Relaxed structures: amorphous W54Ta33N13

A learned potential made each cell by melting and quenching, and DFT then relaxed it at 0 K.

A cell of the glass, with its volume free (13 N, 33 Ta and 54 W atoms), relaxed in r2SCAN:
100
Lattice="11.648 0 0 0 11.648 0 0 0 11.648" pbc="T T T"
Ta 3.776 2.298 0.227
W 6.117 9.316 0.642
W 9.551 6.399 0.985
N 4.46 10.403 1.024
W 3.316 6.923 1.088
Ta 5.123 4.636 1.2
W 6.63 2.18 1.517
Ta 1.168 8.851 1.579
W 8.622 9.46 1.676
Ta 9.045 0.914 1.835
Ta 1.193 2.391 1.783
Ta 2.926 11.48 1.882
W 0.508 5.85 2.025
Ta 6.441 7.109 2.023
W 10.317 3.581 2.163
W 7.907 4.766 2.18
Ta 11.447 11.301 2.42
Ta 3.994 9.006 2.644
W 6.288 11.383 2.617
W 2.952 4.576 2.691
W 4.266 1.979 2.877
W 8.793 7.353 3.368
N 10.974 5.034 3.504
W 10.975 8.698 3.601
N 2.471 2.776 3.676
Ta 5.839 4.077 3.8
W 1.844 7.272 3.819
W 8.664 10.746 3.92
W 7.729 2.192 3.96
Ta 4.356 6.504 4.1
W 1.734 9.958 4.123
Ta 6.4 8.987 4.169
Ta 10.419 1.7 4.317
Ta 0.93 4.079 4.34
Ta 1.508 1.006 4.409
Ta 9.201 4.453 4.544
W 4.03 11.198 4.663
Ta 11.085 6.436 5.236
W 6.356 0.522 5.294
Ta 6.908 6.322 5.278
N 8.994 6.501 5.346
W 11.024 10.75 5.255
Ta 3.756 2.885 5.551
W 3.485 8.762 5.79
N 2.949 0.98 5.967
W 9.114 8.627 5.978
N 4.352 6.718 6.143
N 7.01 8.177 6.172
W 6.517 3.672 6.292
N 2.025 3.988 6.411
W 0.6 8.548 6.432
Ta 2.223 6.165 6.462
W 8.551 11.548 6.497
W 8.819 2.533 6.726
W 11.509 3.932 6.675
Ta 6.225 9.943 6.831
W 11.068 1.272 6.858
W 1.672 11.107 6.895
N 4.657 3.864 7.07
W 9.188 5.339 7.209
N 7 5.462 7.315
W 4.315 0.332 7.392
W 1.885 2.099 7.59
N 2.401 8.118 7.66
Ta 4.884 5.72 7.814
W 10.488 10.42 7.891
Ta 7.291 7.341 8.223
W 6.732 1.012 8.298
W 0.053 6.172 8.437
Ta 3.941 9.398 8.48
W 1.998 4.531 8.644
Ta 4.346 2.699 8.744
W 9.933 8.084 8.652
N 5.985 8.972 8.682
W 7.624 3.979 8.844
W 10.633 3.374 9.004
Ta 1.072 9.258 9.111
Ta 0.2 0.568 9.219
W 9.129 1.097 9.234
Ta 7.707 10.177 9.23
W 2.789 6.929 9.519
Ta 2.899 0.173 9.68
W 9.529 5.768 9.88
W 5.421 7.743 10.264
W 1.495 2.556 10.425
W 4.58 4.956 10.361
W 6.303 2.618 10.598
Ta 10.322 10.214 10.866
Ta 0.364 7.225 11.021
W 8.481 8.167 11.015
Ta 5.203 11.608 11.008
Ta 7.121 5.636 11.097
N 0.777 9.34 11.221
W 3.126 9.296 11.29
W 8.806 3.395 11.416
W 11.382 4.41 11.444
W 7.81 11.632 11.426
W 10.731 1.616 11.538
W 2.28 4.809 11.595
W 1.118 11.444 11.613

A cell of the glass, with its volume free (13 N, 33 Ta and 54 W atoms), relaxed in r2SCAN:
100
Lattice="11.6422 0 0 0 11.6422 0 0 0 11.6422" pbc="T T T"
W 10.802 7.169 0.014
Ta 0.21 1.288 0.319
W 4.24 2.194 0.326
W 4.075 4.794 0.318
W 7.61 11.378 0.42
W 8.728 8.954 0.532
W 8.829 2.121 0.638
W 1.481 8.26 0.809
N 7.358 7.547 1.004
W 4.975 11.443 1.267
W 1.698 3.785 1.384
W 8.627 4.509 1.663
W 5.767 6.434 1.694
W 6.324 2.585 1.764
W 2.854 6.33 2.014
W 2.299 1.34 2.067
W 0.011 5.976 2.086
Ta 3.937 8.934 2.108
W 6.589 9.181 2.147
Ta 1.063 10.577 2.16
Ta 9.886 11.498 2.174
W 10.826 8.7 2.291
W 11.036 3.01 2.356
Ta 8.619 6.932 2.636
W 4.094 3.873 2.861
W 7.32 0.108 3.039
Ta 4.642 1.183 3.554
Ta 8.577 2.363 3.637
W 0.09 0.919 3.715
Ta 6.773 4.835 3.806
Ta 1.777 8.06 3.89
W 9.844 4.714 4.044
Ta 8.746 9.365 4.047
N 3.55 9.262 4.124
Ta 1.126 4.977 4.16
W 4.244 6.126 4.258
W 5.406 10.299 4.418
W 2.524 11.012 4.414
W 10.887 7.143 4.552
W 6.37 7.691 4.594
Ta 2.202 2.351 4.692
N 6.917 2.989 4.776
W 11.442 9.903 4.779
W 9.56 0.269 5.208
W 11.016 2.759 5.478
Ta 4.917 3.231 5.488
W 8.467 6.509 5.469
W 6.722 1.104 5.661
Ta 3.849 8.428 6.041
N 5.82 9.147 6.098
N 9.705 10.024 6.068
Ta 8.079 3.781 6.31
Ta 2.781 5.172 6.331
W 3.826 0.439 6.388
W 0.688 0.693 6.466
W 7.641 10.112 6.455
N 6.866 7.017 6.646
W 0.978 7.112 6.65
Ta 10.62 5.171 6.778
Ta 10.187 8.222 7.016
Ta 1.575 9.821 6.969
Ta 5.482 5.686 7.079
N 4.265 3.828 7.373
N 9.705 3.117 7.459
Ta 2.512 2.522 7.657
Ta 8.533 1.245 7.806
W 10.544 11 7.796
N 2.46 0.162 7.892
W 5.813 11.458 7.947
N 7.17 4.575 7.994
Ta 5.969 2.746 8.144
W 8.13 6.417 8.195
Ta 5.972 8.433 8.177
N 8.119 8.645 8.155
W 3.194 7.169 8.488
Ta 11.264 2.595 8.726
W 1.256 4.963 8.676
W 3.513 9.937 8.816
W 10.728 6.14 9.232
W 8.637 3.786 9.304
Ta 3.877 4.426 9.319
Ta 7.85 10.465 9.31
W 1.094 0.149 9.368
W 3.986 0.917 9.544
Ta 1.008 8.443 9.496
Ta 9.603 8.519 9.662
W 5.855 6.166 10.052
W 9.791 0.737 10.278
W 6.64 1.358 10.282
W 1.971 2.785 10.539
W 5.387 10.203 10.609
N 9.274 10.441 10.862
W 1.676 5.896 11.044
Ta 3.899 7.769 11.001
W 6.595 3.882 11.169
Ta 10.925 4.151 11.233
W 8.264 6.29 11.182
N 8.737 4.14 11.271
Ta 11.327 10.156 11.328
Ta 2.611 10.791 11.416

A cell of the glass, with its volume free (13 N, 33 Ta and 54 W atoms), relaxed in r2SCAN:
100
Lattice="11.6707 0 0 0 11.6707 0 0 0 11.6707" pbc="T T T"
N 2.101 9.296 0.027
Ta 10.249 9.269 0.029
Ta 3.22 1.116 0.098
W 9.837 3.646 0.055
W 0.761 11.04 0.09
W 0.495 2.097 0.2
N 11.308 7.3 0.164
W 0.443 5.223 0.252
W 4.889 3.462 0.647
W 2.928 5.88 0.818
W 7.775 2.292 1.018
W 7.894 5.069 1.108
W 8.069 11.151 1.295
W 3.27 10.431 1.41
W 10.282 0.907 1.503
Ta 5.51 6.118 1.535
W 8.02 7.976 1.625
Ta 1.036 8.331 1.576
W 5.818 9.33 1.601
Ta 5.703 0.678 1.879
W 2.18 3.639 1.888
Ta 10.376 6.699 2.06
Ta 10.754 3.758 2.547
Ta 10.291 9.861 2.644
Ta 3.592 8.004 2.77
N 11.454 11.531 2.815
W 0.792 1.674 3.049
Ta 5.946 3.616 3.123
W 1.324 5.957 3.123
Ta 3.464 1.536 3.463
W 8.412 1.957 3.504
Ta 1.507 10.613 3.637
Ta 8.21 5.319 3.695
W 7.541 10.508 3.792
Ta 6.113 8.016 3.909
W 4.486 10.501 4.067
W 3.835 5.664 4.176
W 8.949 8.027 4.213
N 9.379 3.762 4.438
W 11.537 8.154 4.353
W 10.479 0.212 4.626
W 6 1.196 4.564
W 1.581 3.668 4.629
Ta 10.807 5.56 4.869
N 2.86 11.603 4.883
N 7.562 6.825 4.986
W 2.232 8.345 5.048
W 4.545 3.421 5.644
W 6.122 5.626 5.635
W 7.535 3.359 5.705
W 1.135 0.83 5.844
Ta 10.64 2.714 5.75
W 8.333 0.783 6.039
W 1.619 6.064 6.135
W 4.474 7.949 6.109
W 9.326 9.992 6.209
N 0.316 4.374 6.251
Ta 6.063 10.592 6.292
Ta 3.704 1.129 6.429
N 9.683 5.832 6.499
W 0.393 9.992 6.522
W 7.286 8.19 6.55
Ta 10.48 7.727 6.892
Ta 3.051 10.284 7.005
W 6.17 1.602 7.339
W 3.839 5.309 7.286
W 1.825 3.39 7.434
N 0.392 1.896 7.512
W 10.533 0.536 7.667
Ta 11.195 5.372 8.039
Ta 8.322 5.649 7.959
W 6.088 4.113 8.05
W 2.808 7.826 8.17
W 5.882 6.789 8.395
Ta 8.44 2.667 8.463
N 1.393 9.359 8.468
W 7.759 11.145 8.452
N 9.928 6.917 8.819
W 8.425 8.398 8.778
Ta 5.325 9.244 8.776
W 4.594 0.113 8.858
W 4.023 2.718 8.887
Ta 1.752 0.936 8.972
Ta 10.999 10.039 9.04
N 10.033 1.801 9.21
W 2.023 5.59 9.282
Ta 11.498 3.124 9.476
W 2.651 10.258 9.908
Ta 4.49 5.378 10.223
N 10.831 4.871 10.276
Ta 0.98 8.025 10.381
Ta 6.479 1.495 10.463
W 7.008 4.513 10.48
Ta 9.521 0.479 10.588
W 2.436 3.48 10.794
Ta 9.54 6.441 10.76
W 7.799 9.773 10.793
W 6.808 7.282 10.907
W 5.355 10.666 11.146
Ta 3.925 8.115 11.289

A cell of the glass, with its volume free (13 N, 33 Ta and 54 W atoms), relaxed in r2SCAN:
100
Lattice="11.6477 0 0 0 11.6477 0 0 0 11.6477" pbc="T T T"
W 4.247 9.916 0.185
W 3.72 1.513 0.322
W 2.885 6.944 0.299
Ta 10.757 10.495 0.471
N 10.122 1.028 0.569
W 4.499 4.691 0.566
W 7.37 5.63 0.585
W 0.278 7.226 0.576
Ta 9.307 7.773 0.619
Ta 6.407 2.73 0.669
N 8.788 9.879 0.92
Ta 6.794 9.155 0.99
Ta 8.141 0.368 1.144
N 2.879 3.665 1.271
W 10.393 5.115 1.25
W 2.065 11.531 1.526
Ta 5.476 0.137 2.197
Ta 5.034 7.241 2.237
W 1.545 2.439 2.258
W 1.647 5.134 2.448
W 8.554 3.751 2.501
W 4.246 2.716 2.624
Ta 10.298 0.822 2.747
Ta 3.769 9.79 2.851
Ta 0.415 9.888 2.904
W 5.912 4.73 2.972
Ta 8.088 6.694 2.952
Ta 9.244 9.522 3.001
W 10.919 6.939 3.054
Ta 2.024 7.62 3.097
W 7.139 1.82 3.427
W 11.274 3.731 3.467
N 2.097 11.079 3.606
W 6.671 9.114 3.796
N 4.716 6.251 3.985
W 0.662 0.895 4.297
Ta 3.372 0.768 4.621
W 9.362 2.371 4.885
W 2.204 3.229 4.861
W 5.195 2.799 5.032
W 1.025 5.64 5.034
Ta 4.348 8.139 5.138
Ta 8.238 11.18 5.057
W 7.415 4.195 5.174
Ta 9.787 5.403 5.17
W 6.477 6.577 5.211
N 2.058 7.572 5.155
W 8.835 7.987 5.306
Ta 2.068 9.823 5.308
W 5.502 10.905 5.344
Ta 11.553 8.094 5.415
Ta 4.028 5.095 5.489
W 10.97 10.672 5.671
N 4.972 1.056 6.222
W 11.373 3.362 6.245
W 7.105 1.672 6.489
N 9.272 10.792 6.837
W 6.611 9.059 6.885
Ta 1.334 1.299 7.016
W 2.472 7.18 7.12
W 3.862 2.425 7.335
Ta 9.952 1.123 7.396
W 8.924 3.739 7.543
W 5.924 4.2 7.54
Ta 1.804 4.449 7.476
N 3.907 5.36 7.542
W 11.024 6.188 7.528
Ta 8.092 6.312 7.511
Ta 3.724 9.762 7.52
N 0.129 11.311 7.453
W 9.491 8.925 7.69
Ta 5.253 6.994 7.984
W 0.717 9.103 7.991
W 5.303 0.248 8.156
W 7.788 11.145 8.189
N 2.151 10.089 9.071
W 7.541 2.101 9.208
Ta 11.276 3.275 9.172
W 0.286 11.628 9.385
W 2.213 2.344 9.486
N 1.61 4.407 9.55
Ta 3.673 5.089 9.576
Ta 1.048 6.544 9.621
W 3.283 8.257 9.637
W 5.729 9.502 9.609
W 4.915 2.613 9.852
W 6.799 4.823 9.901
W 7.717 7.581 9.861
W 3.279 11.583 9.93
W 10.696 8.416 9.965
W 9.698 5.792 10.079
W 9.569 0.702 10.165
W 8.496 9.989 10.409
W 6.191 0.217 10.852
W 5.326 7.096 10.992
N 10.808 4.155 11.065
Ta 1.478 9.462 11.124
Ta 8.979 3.212 11.342
Ta 0.484 1.385 11.634
Ta 1.289 4.31 11.579

A cell of the glass, with its volume free (13 N, 33 Ta and 54 W atoms), relaxed in r2SCAN:
100
Lattice="11.6559 0 0 0 11.6559 0 0 0 11.6559" pbc="T T T"
W 7.406 2.306 0.351
W 0.135 3.432 0.374
W 8.642 7.374 0.366
W 3.301 0.296 0.456
Ta 3.505 7.498 0.486
Ta 11.574 8.019 0.787
Ta 7.861 10.737 0.78
W 4.877 9.991 0.901
W 6.414 5.175 1.032
N 2.624 5.737 1.042
N 9.579 9.199 0.992
W 4.812 2.882 1.091
W 9.01 4.183 1.268
W 9.924 1.661 1.427
W 6.393 7.919 1.526
W 1.202 0.998 1.781
W 2.555 3.886 1.828
N 4.919 6.526 1.81
Ta 10.914 10.684 1.914
W 5.847 0.785 2.036
W 10.84 5.8 1.972
Ta 1.995 9.446 2.226
W 1.566 6.483 2.591
W 0.257 3.662 2.97
Ta 8.302 6.201 3.039
W 8.771 9.029 2.982
W 8.372 0.354 3.24
Ta 4.139 7.919 3.219
W 6.239 10.174 3.219
Ta 3.708 11.506 3.265
Ta 6.975 3.196 3.378
W 5.363 5.42 3.498
W 4.304 2.615 3.746
W 11.248 8.252 3.747
W 11.025 1.139 3.898
W 9.506 3.518 3.952
W 1.87 1.894 4.186
W 2.718 5.117 4.446
W 6.616 7.868 4.461
Ta 1.294 10.609 4.493
W 10.192 10.37 4.881
Ta 11.042 5.798 4.959
Ta 1.932 7.816 5.087
Ta 6 0.909 5.305
Ta 4.59 9.632 5.445
N 1.073 4.594 5.58
Ta 7.495 5.548 5.563
W 9.165 0.917 5.738
W 9.049 7.888 5.741
Ta 7.526 10.228 5.658
Ta 5.327 3.769 6.026
W 4.598 6.562 5.971
Ta 11.354 3.146 6.149
Ta 3.256 0.512 6.196
W 2.544 3.249 6.276
N 3.45 8.228 6.411
W 0.2 0.222 6.484
Ta 8.304 3.193 6.542
W 11.506 8.649 6.66
N 6.447 2.198 7.047
W 1.153 5.719 7.294
N 8.096 6.722 7.299
W 2.413 9.702 7.343
W 6.618 8.308 7.412
Ta 9.865 5.535 7.675
W 7.431 0.434 7.85
W 9.528 10.148 7.77
W 5.265 10.753 7.803
N 10.072 3.495 7.865
N 1.389 7.704 7.868
Ta 6.343 5.673 8.135
W 10.232 1.458 8.246
W 1.5 1.88 8.241
W 4.658 1.964 8.171
Ta 3.403 7.313 8.332
Ta 3.365 4.572 8.362
W 0.204 10.769 8.891
Ta 7.319 2.734 9.113
W 0.154 3.947 9.118
Ta 8.729 7.665 9.105
W 2.945 0.168 9.348
N 2.158 9.917 9.319
Ta 0.018 7.728 9.458
Ta 4.259 9.574 10.006
W 7.124 9.703 9.961
N 4.069 7.488 10.192
W 8.842 0.408 10.265
W 5.299 3.956 10.417
N 3.396 4.639 10.367
W 6.064 7.21 10.428
Ta 5.707 0.603 10.541
W 9.643 3.033 10.484
W 7.832 5.077 10.464
Ta 2.689 2.702 10.749
Ta 10.094 9.754 10.692
Ta 0.152 0.995 10.758
W 10.429 5.65 10.798
Ta 1.683 5.596 10.903
N 1.46 7.74 11.019
W 1.534 9.943 11.262

A cell of the glass, with its volume free (13 N, 33 Ta and 54 W atoms), relaxed in r2SCAN:
100
Lattice="11.6561 0 0 0 11.6561 0 0 0 11.6561" pbc="T T T"
W 11.017 1.906 0.034
W 3.56 1.508 0.164
Ta 8.612 0.571 0.52
W 0.307 9.302 0.48
Ta 7.008 5.039 0.559
N 3.444 5.999 0.588
Ta 9.164 9.284 0.567
Ta 10.278 6.514 0.689
W 5.701 0.035 0.762
W 9.102 3.404 0.859
Ta 3.023 10.455 1.159
W 0.238 4.263 1.273
N 6.387 8.112 1.344
W 2.537 7.777 1.366
W 11.158 11.398 1.734
W 1.672 2.163 1.815
Ta 5.085 6.496 2.022
N 0.554 8.036 2.083
Ta 4.913 3.381 2.187
W 2.599 5.063 2.415
W 7.867 7.529 2.549
Ta 7.257 1.808 2.711
W 8.381 10.862 2.837
N 6.265 11.496 2.768
W 10.224 1.855 2.889
Ta 5.691 9.424 2.911
W 9.913 5.315 3.026
Ta 10.379 8.578 3.025
Ta 4.216 0.758 3.052
N 2.571 11.122 3.116
W 1.263 9.596 3.254
W 0.655 6.481 3.364
W 7.213 4.929 3.486
W 0.451 3.61 3.937
W 1.309 0.834 4.057
W 3.064 3.051 4.281
Ta 3.419 7.633 4.326
W 4.704 5.12 4.533
W 9.018 3.462 4.739
W 6.364 7.079 4.709
Ta 10.643 10.885 4.658
W 5.946 2.695 4.806
W 8.086 9.276 4.902
W 3.359 10.382 4.929
Ta 6.13 11.518 4.912
W 9.331 6.884 5.133
W 8.545 0.869 5.249
N 10.156 8.826 5.181
W 2.251 5.423 5.621
Ta 0.669 8.392 5.63
W 10.871 1.836 5.785
W 11.255 5.161 5.783
W 3.641 1.104 5.909
W 5.406 9.043 5.987
W 7.128 4.807 6.45
W 0.989 11.491 6.53
Ta 1.509 2.87 6.721
Ta 4.418 3.529 6.831
W 4.603 6.51 7.185
Ta 7.464 7.524 7.23
W 7.462 10.473 7.183
Ta 6.911 1.869 7.308
W 10.147 9.171 7.326
W 2.951 9.563 7.428
Ta 9.7 3.692 7.589
Ta 4.973 11.391 7.608
W 9.557 0.218 7.718
W 10.163 6.447 7.771
Ta 1.726 7.123 7.84
N 7.734 3.647 8.179
W 2.568 0.986 8.508
W 0.596 4.849 8.514
N 3.655 7.843 8.579
Ta 11.474 1.715 8.831
W 3.198 4.606 8.835
W 5.465 8.95 8.811
W 0.557 10.173 8.76
Ta 6.006 4.412 9.039
W 8.37 9.096 9.326
W 4.89 1.99 9.526
Ta 8.509 2.336 9.75
Ta 8.347 6.225 9.773
Ta 6.944 11.518 9.783
Ta 11.133 7.791 9.931
W 3.981 11.033 10.108
Ta 2.555 8.774 10.187
Ta 4.489 6.639 10.324
W 10.354 11.183 10.294
W 1.697 2.975 10.374
W 10.583 4.289 10.376
N 6.445 5.895 10.438
N 9.085 7.806 10.771
N 8.43 10.549 10.826
Ta 1.301 0.112 10.999
Ta 1.647 5.74 11.055
N 1.186 7.657 11.331
W 4.049 4.094 11.43
N 8.981 5.217 11.438
W 6.471 2.447 11.623
Ta 5.366 9.087 11.586
